Relaxed structures from a DFT study of Te on Si's site next to interstitial H in Si (Fd-3m)

They can include metastable forms, forms that only their symmetry keeps from distorting, and reference structures, such as a clean host or a free molecule. Many lattices were held, and may come from another functional. Learned potentials proposed many of the starting structures, and made any amorphous part.

A supercell with the defect (1 H, 215 Si and 1 Te atoms, charge +1), relaxed in r2SCAN:
217
Lattice="16.3327 0 0 0 0 16.3327 0 -16.3327 0" pbc="T T T"
Si 11.566 -15.652 0.683
Si 0.684 -15.65 0.687
Si 6.121 -15.649 0.678
Si 3.407 -12.926 0.683
Si 8.846 -12.927 0.679
Si 14.29 -12.928 0.683
Si 0.681 -10.206 0.682
Si 6.126 -10.208 0.682
Si 11.565 -10.208 0.68
Si 3.404 -7.488 0.682
Si 8.845 -7.488 0.682
Si 14.287 -7.485 0.679
Si 0.681 -4.768 0.686
Si 6.125 -4.766 0.682
Si 11.564 -4.769 0.683
Si 3.406 -2.043 0.686
Si 8.844 -2.044 0.683
Si 14.288 -2.046 0.688
Si 4.767 -14.288 2.04
Si 10.204 -14.287 2.038
Si 15.653 -14.288 2.041
Si 2.045 -11.567 2.038
Si 7.487 -11.567 2.042
Si 12.926 -11.565 2.038
Si 4.765 -8.847 2.041
Si 10.206 -8.848 2.042
Si 15.652 -8.836 2.031
Si 2.044 -6.127 2.043
Si 7.486 -6.126 2.042
Si 12.927 -6.128 2.04
Si 4.766 -3.405 2.043
Si 10.207 -3.406 2.039
Si 15.653 -3.406 2.043
Si 2.045 -0.681 2.043
Si 7.474 -0.68 2.029
Si 12.926 -0.682 2.041
Si 3.406 -15.649 3.398
Si 8.823 -15.648 3.379
Si 14.286 -15.648 3.395
Si 0.68 -12.923 3.397
Si 6.123 -12.927 3.402
Si 11.569 -12.931 3.4
Si 3.401 -10.206 3.401
Si 8.848 -10.21 3.404
Si 14.286 -10.186 3.38
Si 0.681 -7.488 3.4
Si 6.125 -7.487 3.402
Si 11.565 -7.485 3.402
Si 3.405 -4.767 3.401
Si 8.844 -4.764 3.401
Si 14.288 -4.768 3.398
Si 0.681 -2.043 3.4
Si 6.126 -2.043 3.4
Si 11.561 -2.043 3.398
Si 15.655 -11.53 4.725
Si 10.169 -0.682 4.722
Si 2.048 -14.285 4.754
Si 7.484 -14.287 4.759
Si 12.93 -14.29 4.757
Si 4.763 -11.565 4.76
Si 10.21 -11.57 4.765
Si 2.045 -8.844 4.762
Si 7.487 -8.847 4.762
Si 12.926 -8.844 4.76
Si 4.766 -6.126 4.762
Si 10.205 -6.123 4.761
Si 15.648 -6.13 4.757
Si 2.044 -3.404 4.758
Si 7.484 -3.405 4.763
Si 12.926 -3.409 4.755
Si 4.77 -0.676 4.756
Si 15.65 -0.678 4.751
Si 0.689 -15.658 6.107
Si 6.128 -15.652 6.121
Si 11.521 -15.669 6.076
Si 3.403 -12.928 6.122
Si 8.844 -12.93 6.125
Si 14.309 -12.882 6.076
Si 0.68 -10.203 6.117
Si 6.123 -10.207 6.121
Si 11.569 -10.205 6.125
Si 3.407 -7.488 6.121
Si 8.846 -7.485 6.122
Si 14.29 -7.488 6.122
Si 0.691 -4.78 6.113
Si 6.127 -4.769 6.121
Si 11.566 -4.765 6.123
Si 3.419 -2.053 6.112
Si 14.297 -2.051 6.108
Si 8.842 -2.042 6.117
Si 15.712 -14.222 7.416
Si 12.859 -0.74 7.414
Si 4.771 -14.285 7.479
Si 10.203 -14.29 7.484
H 12.934 -14.309 7.503
Si 2.048 -11.56 7.48
Si 7.484 -11.564 7.481
Si 12.93 -11.562 7.485
Si 4.767 -8.845 7.482
Si 10.204 -8.844 7.482
Si 15.653 -8.847 7.482
Si 2.046 -6.133 7.485
Si 7.484 -6.127 7.483
Si 12.925 -6.13 7.481
Si 4.773 -3.407 7.484
Si 10.2 -3.409 7.481
Si 15.64 -3.433 7.463
Si 2.074 -0.664 7.461
Si 7.487 -0.681 7.481
Si 13.82 -15.183 8.378
Si 3.422 -15.654 8.848
Si 8.839 -15.647 8.841
Si 6.128 -12.927 8.846
Si 3.406 -10.203 8.844
Si 8.823 -10.184 8.843
Si 14.285 -10.2 8.842
Si 0.684 -7.493 8.844
Si 6.121 -7.483 8.844
Si 11.566 -7.489 8.847
Si 3.422 -4.783 8.839
Si 8.842 -4.768 8.844
Si 14.293 -4.782 8.85
Si 0.812 -2.169 8.753
Si 6.132 -2.045 8.844
Si 0.689 -12.912 8.852
Si 11.521 -12.881 8.863
Si 11.551 -2.05 8.852
Si 2.074 -14.266 10.192
Si 7.487 -14.287 10.208
Si 4.77 -11.562 10.203
Si 15.65 -11.557 10.206
Si 10.169 -11.528 10.21
Si 2.045 -8.848 10.208
Si 7.474 -8.835 10.207
Si 12.926 -8.847 10.209
Si 4.771 -6.132 10.212
Si 10.201 -6.131 10.204
Si 15.653 -6.141 10.209
Si 2.086 -3.446 10.238
Si 7.487 -3.405 10.208
Si 12.906 -3.434 10.194
Si 4.78 -0.681 10.208
Si 10.196 -0.678 10.205
Te 15.601 -0.629 10.157
Si 12.859 -14.22 10.267
Si 11.551 -15.658 11.577
Si 6.132 -15.649 11.572
Si 3.419 -12.917 11.58
Si 8.842 -12.923 11.569
Si 14.297 -12.913 11.578
Si 0.681 -10.206 11.57
Si 6.126 -10.206 11.571
Si 11.561 -10.203 11.57
Si 3.406 -7.491 11.57
Si 8.844 -7.488 11.571
Si 14.288 -7.493 11.573
Si 0.683 -4.789 11.572
Si 6.13 -4.768 11.57
Si 11.555 -4.781 11.581
Si 3.428 -2.045 11.572
Si 8.844 -2.043 11.57
Si 0.812 -15.559 11.696
Si 14.196 -2.172 11.699
Si 4.773 -14.29 12.934
Si 10.2 -14.287 12.936
Si 2.044 -11.563 12.931
Si 7.484 -11.568 12.932
Si 12.926 -11.561 12.936
Si 4.766 -8.848 12.932
Si 10.207 -8.845 12.933
Si 15.653 -8.849 12.933
Si 2.05 -6.135 12.938
Si 7.487 -6.127 12.932
Si 12.929 -6.134 12.934
Si 4.775 -3.411 12.938
Si 10.202 -3.405 12.932
Si 7.487 -0.681 12.933
Si 15.64 -14.268 12.961
Si 15.681 -3.447 12.975
Si 2.086 -0.711 12.974
Si 12.906 -0.667 12.961
Si 14.293 -15.655 14.309
Si 3.422 -15.644 14.311
Si 8.842 -15.65 14.295
Si 0.691 -12.918 14.307
Si 6.127 -12.926 14.296
Si 11.566 -12.929 14.292
Si 3.405 -10.206 14.294
Si 8.845 -10.207 14.291
Si 14.288 -10.204 14.295
Si 0.681 -7.491 14.295
Si 6.125 -7.488 14.293
Si 11.564 -7.489 14.297
Si 3.406 -4.768 14.295
Si 8.844 -4.768 14.295
Si 14.282 -4.785 14.313
Si 11.555 -2.053 14.308
Si 0.683 -2.045 14.316
Si 6.13 -2.043 14.295
Si 2.046 -14.29 15.66
Si 7.484 -14.288 15.655
Si 12.925 -14.286 15.657
Si 4.765 -11.567 15.653
Si 10.205 -11.566 15.651
Si 15.648 -11.562 15.658
Si 2.044 -8.848 15.654
Si 7.486 -8.847 15.653
Si 12.927 -8.846 15.655
Si 4.766 -6.128 15.655
Si 10.206 -6.127 15.654
Si 15.656 -6.133 15.661
Si 2.05 -3.411 15.662
Si 7.487 -3.405 15.655
Si 12.929 -3.407 15.661
Si 4.771 -0.685 15.659
Si 10.201 -0.677 15.658
Si 15.653 -0.682 15.668
